Relaxed structures from a DFT study of C2H4 adsorbed on bare Cu(111)

They can include metastable forms and reference structures, such as a clean host or a free molecule. Learned potentials proposed many of the starting structures, and made any amorphous part.

A slab (C2Cu64H4), relaxed in r2SCAN+rVV10 with the first 32 atoms held:
70
Lattice="10.07 0 0 -5.035 8.7209 0 0 0 27" pbc="T T F"
Cu 0 1.454 5
Cu 2.518 1.454 5
Cu 5.035 1.454 5
Cu 7.553 1.454 5
Cu -1.259 3.634 5
Cu 1.259 3.634 5
Cu 3.776 3.634 5
Cu 6.294 3.634 5
Cu -2.518 5.814 5
Cu 0 5.814 5
Cu 2.518 5.814 5
Cu 5.035 5.814 5
Cu -3.776 7.994 5
Cu -1.259 7.994 5
Cu 1.259 7.994 5
Cu 3.776 7.994 5
Cu 1.259 0.727 7.056
Cu 3.776 0.727 7.056
Cu 6.294 0.727 7.056
Cu 8.811 0.727 7.056
Cu 0 2.907 7.056
Cu 2.518 2.907 7.056
Cu 5.035 2.907 7.056
Cu 7.553 2.907 7.056
Cu -1.259 5.087 7.056
Cu 1.259 5.087 7.056
Cu 3.776 5.087 7.056
Cu 6.294 5.087 7.056
Cu -2.518 7.267 7.056
Cu 0 7.267 7.056
Cu 2.518 7.267 7.056
Cu 5.035 7.267 7.056
Cu 2.479 0.021 9.091
Cu 5.003 0.022 9.087
Cu 7.516 0.021 9.092
Cu 10.032 0.02 9.091
Cu 1.22 2.201 9.096
Cu 3.739 2.202 9.098
Cu 6.259 2.197 9.088
Cu 8.773 2.202 9.092
Cu -0.038 4.383 9.093
Cu 2.48 4.383 9.096
Cu 4.997 4.383 9.091
Cu 7.513 4.402 9.126
Cu -1.314 6.554 9.126
Cu 1.22 6.563 9.092
Cu 3.74 6.564 9.091
Cu 6.276 6.551 9.132
Cu -0.05 1.482 11.13
Cu 2.467 1.489 11.13
Cu 4.987 1.481 11.133
Cu 7.505 1.478 11.124
Cu -1.298 3.646 11.112
Cu 6.222 3.631 11.094
Cu 1.215 3.659 11.126
Cu 3.72 3.66 11.131
Cu -0.03 5.841 11.111
Cu 2.468 5.843 11.13
Cu 4.964 5.835 11.112
Cu -3.83 8.045 11.112
Cu 1.214 8.023 11.124
Cu 3.724 8.024 11.122
Cu -1.292 8.057 11.094
Cu -2.57 5.845 11.316
C -1.985 5.504 13.395
C -3.174 6.197 13.388
H -1.972 4.429 13.542
H 5.953 5.678 13.53
H -1.043 6.023 13.542
H -3.189 7.273 13.53

A slab (C2Cu64H4), relaxed in r2SCAN+rVV10 with the first 32 atoms held:
70
Lattice="10.07 0 0 -5.035 8.7209 0 0 0 27" pbc="T T F"
Cu 0 1.454 5
Cu 2.518 1.454 5
Cu 5.035 1.454 5
Cu 7.553 1.454 5
Cu -1.259 3.634 5
Cu 1.259 3.634 5
Cu 3.776 3.634 5
Cu 6.294 3.634 5
Cu -2.518 5.814 5
Cu 0 5.814 5
Cu 2.518 5.814 5
Cu 5.035 5.814 5
Cu -3.776 7.994 5
Cu -1.259 7.994 5
Cu 1.259 7.994 5
Cu 3.776 7.994 5
Cu 1.259 0.727 7.056
Cu 3.776 0.727 7.056
Cu 6.294 0.727 7.056
Cu 8.811 0.727 7.056
Cu 0 2.907 7.056
Cu 2.518 2.907 7.056
Cu 5.035 2.907 7.056
Cu 7.553 2.907 7.056
Cu -1.259 5.087 7.056
Cu 1.259 5.087 7.056
Cu 3.776 5.087 7.056
Cu 6.294 5.087 7.056
Cu -2.518 7.267 7.056
Cu 0 7.267 7.056
Cu 2.518 7.267 7.056
Cu 5.035 7.267 7.056
Cu 2.499 0.01 9.129
Cu 4.98 0.012 9.125
Cu 7.518 0.025 9.085
Cu 10.031 0.026 9.085
Cu 1.222 2.2 9.092
Cu 3.739 2.199 9.094
Cu 6.257 2.201 9.092
Cu 8.774 2.204 9.091
Cu -0.039 4.382 9.092
Cu 2.481 4.381 9.097
Cu 4.998 4.381 9.098
Cu 7.517 4.381 9.091
Cu -1.298 6.585 9.13
Cu 1.221 6.561 9.091
Cu 3.74 6.563 9.095
Cu 6.259 6.561 9.092
Cu -0.051 1.483 11.122
Cu 2.464 1.497 11.114
Cu 4.996 1.498 11.109
Cu 7.508 1.483 11.124
Cu -1.305 3.657 11.124
Cu 1.211 3.66 11.13
Cu 3.728 3.667 11.128
Cu 6.247 3.661 11.13
Cu -2.58 5.827 11.109
Cu -0.034 5.829 11.112
Cu 2.477 5.837 11.127
Cu 4.983 5.837 11.13
Cu -3.863 8.017 11.095
Cu 1.25 8.018 11.094
Cu 3.729 8.023 11.13
Cu -1.306 8.019 11.321
C -1.264 7.317 13.394
C -1.352 8.691 13.398
H 2.728 0.463 13.546
H 4.568 0.581 13.547
H -2.149 6.706 13.536
H -0.309 6.823 13.538

A slab (C2Cu64H4), relaxed in r2SCAN+rVV10 with the first 32 atoms held:
70
Lattice="10.07 0 0 -5.035 8.7209 0 0 0 27" pbc="T T F"
Cu 0 1.454 5
Cu 2.518 1.454 5
Cu 5.035 1.454 5
Cu 7.553 1.454 5
Cu -1.259 3.634 5
Cu 1.259 3.634 5
Cu 3.776 3.634 5
Cu 6.294 3.634 5
Cu -2.518 5.814 5
Cu 0 5.814 5
Cu 2.518 5.814 5
Cu 5.035 5.814 5
Cu -3.776 7.994 5
Cu -1.259 7.994 5
Cu 1.259 7.994 5
Cu 3.776 7.994 5
Cu 1.259 0.727 7.056
Cu 3.776 0.727 7.056
Cu 6.294 0.727 7.056
Cu 8.811 0.727 7.056
Cu 0 2.907 7.056
Cu 2.518 2.907 7.056
Cu 5.035 2.907 7.056
Cu 7.553 2.907 7.056
Cu -1.259 5.087 7.056
Cu 1.259 5.087 7.056
Cu 3.776 5.087 7.056
Cu 6.294 5.087 7.056
Cu -2.518 7.267 7.056
Cu 0 7.267 7.056
Cu 2.518 7.267 7.056
Cu 5.035 7.267 7.056
Cu 2.475 0.02 9.085
Cu 5 0.02 9.092
Cu 7.517 0.02 9.091
Cu 10.031 0.02 9.091
Cu 1.219 2.197 9.085
Cu 3.739 2.2 9.095
Cu 6.257 2.201 9.098
Cu 8.775 2.201 9.092
Cu -0.038 4.402 9.125
Cu 2.481 4.383 9.091
Cu 4.999 4.382 9.096
Cu 7.517 4.383 9.094
Cu -1.277 6.551 9.129
Cu 1.201 6.552 9.13
Cu 3.738 6.563 9.093
Cu 6.259 6.562 9.092
Cu -0.049 1.477 11.124
Cu 2.469 1.48 11.13
Cu 4.989 1.486 11.13
Cu 7.505 1.48 11.13
Cu -1.317 3.645 11.109
Cu 1.233 3.629 11.094
Cu 3.736 3.657 11.127
Cu 6.24 3.658 11.128
Cu -2.582 5.838 11.114
Cu 2.487 5.836 11.113
Cu 4.988 5.841 11.13
Cu -3.828 8.023 11.122
Cu 1.216 8.041 11.109
Cu 3.732 8.022 11.124
Cu -1.322 8.057 11.095
Cu -0.046 5.841 11.321
C -0.662 5.544 13.397
C 0.577 6.144 13.396
H -0.759 4.474 13.543
H 1.476 5.556 13.542
H -1.562 6.133 13.542
H 0.673 7.215 13.541

A slab (C2Cu64H4), relaxed in rev-vdW-DF2 with the first 32 atoms held:
70
Lattice="10.204 0 0 -5.102 8.8369 0 0 0 27.3591" pbc="T T F"
Cu 0 1.473 5.066
Cu 2.551 1.473 5.066
Cu 5.102 1.473 5.066
Cu 7.653 1.473 5.066
Cu -1.276 3.682 5.066
Cu 1.276 3.682 5.066
Cu 3.826 3.682 5.066
Cu 6.378 3.682 5.066
Cu -2.551 5.891 5.066
Cu 0 5.891 5.066
Cu 2.551 5.891 5.066
Cu 5.102 5.891 5.066
Cu -3.826 8.1 5.066
Cu -1.276 8.1 5.066
Cu 1.276 8.1 5.066
Cu 3.826 8.1 5.066
Cu 1.276 0.737 7.15
Cu 3.826 0.737 7.15
Cu 6.378 0.737 7.15
Cu 8.928 0.737 7.15
Cu 0 2.946 7.15
Cu 2.551 2.946 7.15
Cu 5.102 2.946 7.15
Cu 7.653 2.946 7.15
Cu -1.276 5.155 7.15
Cu 1.276 5.155 7.15
Cu 3.826 5.155 7.15
Cu 6.378 5.155 7.15
Cu -2.551 7.364 7.15
Cu 0 7.364 7.15
Cu 2.552 7.364 7.15
Cu 5.102 7.364 7.15
Cu 2.516 0.021 9.209
Cu 5.073 0.021 9.206
Cu 7.618 0.02 9.211
Cu 10.167 0.019 9.207
Cu 1.239 2.229 9.214
Cu 3.792 2.229 9.217
Cu 6.345 2.224 9.206
Cu 8.892 2.229 9.209
Cu -0.035 4.439 9.209
Cu 2.516 4.44 9.214
Cu 5.067 4.439 9.209
Cu 7.616 4.461 9.247
Cu -1.331 6.639 9.247
Cu 1.24 6.649 9.209
Cu 3.792 6.65 9.208
Cu 6.363 6.636 9.251
Cu 6.312 3.679 11.242
Cu -1.305 8.159 11.242
Cu -0.046 1.499 11.277
Cu 2.505 1.505 11.279
Cu 5.059 1.498 11.281
Cu 7.61 1.495 11.273
Cu -1.31 3.692 11.254
Cu 1.236 3.705 11.275
Cu 3.776 3.706 11.279
Cu -0.026 5.916 11.254
Cu 2.506 5.918 11.277
Cu 5.035 5.91 11.252
Cu -3.876 8.149 11.252
Cu 1.235 8.127 11.273
Cu 3.779 8.128 11.27
Cu -2.6 5.92 11.482
C -2.03 5.592 13.627
C -3.22 6.279 13.614
H 6.032 5.755 13.733
H -3.244 7.364 13.732
H -2.008 4.508 13.755
H -1.08 6.116 13.755

A slab (C2Cu64H4), relaxed in vdW-DF2 with the first 32 atoms held:
70
Lattice="10.6168 0 0 -5.3084 9.1944 0 0 0 28.4661" pbc="T T F"
Cu 0 1.533 5.271
Cu 2.655 1.533 5.271
Cu 5.308 1.533 5.271
Cu 7.963 1.533 5.271
Cu -1.327 3.831 5.271
Cu 1.327 3.831 5.271
Cu 3.981 3.831 5.271
Cu 6.636 3.831 5.271
Cu -2.655 6.13 5.271
Cu 0 6.13 5.271
Cu 2.655 6.13 5.271
Cu 5.308 6.13 5.271
Cu -3.981 8.428 5.271
Cu -1.327 8.428 5.271
Cu 1.327 8.428 5.271
Cu 3.981 8.428 5.271
Cu 1.327 0.766 7.439
Cu 3.981 0.766 7.439
Cu 6.636 0.766 7.439
Cu 9.289 0.766 7.439
Cu 0 3.065 7.439
Cu 2.655 3.065 7.439
Cu 5.308 3.065 7.439
Cu 7.963 3.065 7.439
Cu -1.327 5.363 7.439
Cu 1.327 5.363 7.439
Cu 3.981 5.363 7.439
Cu 6.636 5.363 7.439
Cu -2.655 7.662 7.439
Cu 0 7.662 7.439
Cu 2.655 7.662 7.439
Cu 5.308 7.662 7.439
Cu 2.631 0.014 9.584
Cu 5.287 0.014 9.584
Cu 7.94 0.013 9.587
Cu 10.592 0.014 9.584
Cu 1.304 2.312 9.588
Cu 3.958 2.312 9.588
Cu 6.613 2.31 9.584
Cu 9.267 2.31 9.584
Cu -0.022 4.61 9.584
Cu 2.631 4.611 9.588
Cu 5.284 4.61 9.585
Cu 7.94 4.616 9.597
Cu -1.355 6.906 9.597
Cu 1.306 6.91 9.584
Cu 3.957 6.91 9.584
Cu 6.617 6.907 9.597
Cu -0.023 1.545 11.744
Cu 2.631 1.547 11.743
Cu 5.286 1.545 11.743
Cu 7.94 1.545 11.742
Cu -1.344 3.836 11.73
Cu 1.306 3.844 11.743
Cu 3.957 3.844 11.743
Cu 6.609 3.838 11.729
Cu -0.013 6.141 11.73
Cu 2.632 6.143 11.744
Cu 5.278 6.142 11.732
Cu -4.008 8.45 11.73
Cu -1.347 8.449 11.729
Cu 1.305 8.441 11.741
Cu 3.958 8.441 11.742
Cu -2.676 6.143 11.779
H 7.867 4.604 14.972
C -3.072 5.638 14.97
H 6.475 5.81 14.981
H -1.126 6.476 14.969
C -2.196 6.648 14.968
H -2.517 7.683 14.977

A slab (C2Cu64H4), relaxed in RPBE with the first 32 atoms held:
70
Lattice="10.3882 0 0 -5.1941 8.9965 0 0 0 27.8532" pbc="T T F"
Cu 0 1.5 5.158
Cu 2.598 1.5 5.158
Cu 5.194 1.5 5.158
Cu 7.792 1.5 5.158
Cu -1.299 3.749 5.158
Cu 1.299 3.749 5.158
Cu 3.895 3.749 5.158
Cu 6.493 3.749 5.158
Cu -2.598 5.998 5.158
Cu 0 5.998 5.158
Cu 2.598 5.998 5.158
Cu 5.194 5.998 5.158
Cu -3.895 8.247 5.158
Cu -1.299 8.247 5.158
Cu 1.299 8.247 5.158
Cu 3.895 8.247 5.158
Cu 1.299 0.75 7.279
Cu 3.895 0.75 7.279
Cu 6.493 0.75 7.279
Cu 9.089 0.75 7.279
Cu 0 2.999 7.279
Cu 2.598 2.999 7.279
Cu 5.194 2.999 7.279
Cu 7.792 2.999 7.279
Cu -1.299 5.248 7.279
Cu 1.299 5.248 7.279
Cu 3.895 5.248 7.279
Cu 6.493 5.248 7.279
Cu -2.598 7.497 7.279
Cu 0 7.497 7.279
Cu 2.598 7.497 7.279
Cu 5.194 7.497 7.279
Cu 2.561 0.021 9.372
Cu 5.162 0.02 9.369
Cu 7.755 0.02 9.373
Cu 10.351 0.019 9.369
Cu 1.262 2.269 9.376
Cu 3.86 2.269 9.378
Cu 6.459 2.266 9.369
Cu 9.053 2.269 9.37
Cu -0.035 4.519 9.371
Cu 2.562 4.52 9.376
Cu 5.158 4.519 9.371
Cu 7.753 4.543 9.416
Cu -1.357 6.757 9.417
Cu 1.262 6.769 9.371
Cu 3.861 6.77 9.37
Cu 6.479 6.755 9.42
Cu 6.43 3.749 11.442
Cu -1.33 3.756 11.446
Cu -0.026 6.02 11.448
Cu 5.129 6.016 11.449
Cu -3.946 8.295 11.446
Cu -1.332 8.301 11.442
Cu -0.046 1.525 11.469
Cu 2.551 1.53 11.472
Cu 5.151 1.524 11.473
Cu 7.747 1.522 11.467
Cu 1.259 3.771 11.467
Cu 3.845 3.771 11.471
Cu 2.552 6.024 11.468
Cu 1.257 8.273 11.466
Cu 3.848 8.274 11.462
Cu -2.643 6.024 11.729
C -2.013 5.761 14.01
C -3.276 6.293 14.008
H -1.851 4.687 14.103
H 6.232 5.657 14.098
H -1.132 6.398 14.102
H -3.438 7.367 14.099
